Relaxed structures: Fm-3m Au(111) on P63/mmc LiNbO2(0001)

2 cells of Au(111) on 2 of LiNbO2(0001), with [10-1] along [2-1-10]; the film is strained by −0.4% and −0.4% in the plane and +0.6% along its normal. The learned potential PET-MAD placed the film on the substrate, for up to three pairs of terminations. DFT then relaxed up to 6 Å on each side of the interface, with the rest of the substrate held and the rest of the film rigid, and the same atoms of each slab alone.

The interface (Au10Li8Nb8O16), relaxed in r2SCAN+rVV10:
42
Lattice="-1.4481 2.5081 0 -4.3442 -2.5081 0 0 0 46.08" pbc="T T F"
Li -5.748 0.023 7.012
O -1.418 0.852 7.846
O -4.363 0.823 7.919
Nb -4.331 -0.831 9.232
Nb -2.906 1.666 9.17
O -4.328 0.844 10.544
O -1.46 0.829 10.509
Li -2.884 0.005 11.776
Li -1.448 2.502 11.783
O -4.344 -0.836 13.047
O -1.448 -0.836 13.047
Nb -2.896 -1.672 14.371
Nb -1.448 0.836 14.371
O -4.344 -0.836 15.694
O -1.448 -0.836 15.694
Li -2.896 0 16.962
Li 0 0 16.962
O -2.896 -1.672 18.23
O -1.448 0.836 18.23
Nb -4.344 -0.836 19.554
Nb -1.448 -0.836 19.554
O -2.896 -1.672 20.878
O -1.448 0.836 20.878
Li -2.886 0.005 22.151
Li -0.006 -0.004 22.155
O -4.351 -0.839 23.412
O -1.435 -0.827 23.432
Nb -2.899 -1.672 24.716
Nb -1.436 0.845 24.767
O -1.483 -0.855 26.032
O -4.307 -0.813 25.975
Li -2.913 -0.007 27.168
Au -4.471 -0.909 29.408
Au -1.571 -0.906 29.453
Au -3.06 -1.765 31.855
Au -1.605 0.747 31.86
Au -3.102 -0.117 34.225
Au -0.206 -0.117 34.225
Au -4.549 -0.956 36.611
Au -3.101 1.553 36.611
Au -3.106 -1.791 39.056
Au -1.658 0.717 39.056

The strained slab of Fm-3m Au(111) alone (Au10), relaxed in r2SCAN+rVV10:
10
Lattice="-1.4481 2.5081 0 -4.3442 -2.5081 0 0 0 23.04" pbc="T T F"
Au -4.474 -0.905 6.772
Au -1.578 -0.905 6.772
Au -3.036 -1.748 9.161
Au -1.588 0.76 9.161
Au -3.037 -0.077 11.524
Au -0.141 -0.077 11.524
Au -4.484 -0.915 13.91
Au -1.588 -0.915 13.91
Au -3.04 -1.751 16.354
Au -1.592 0.757 16.354
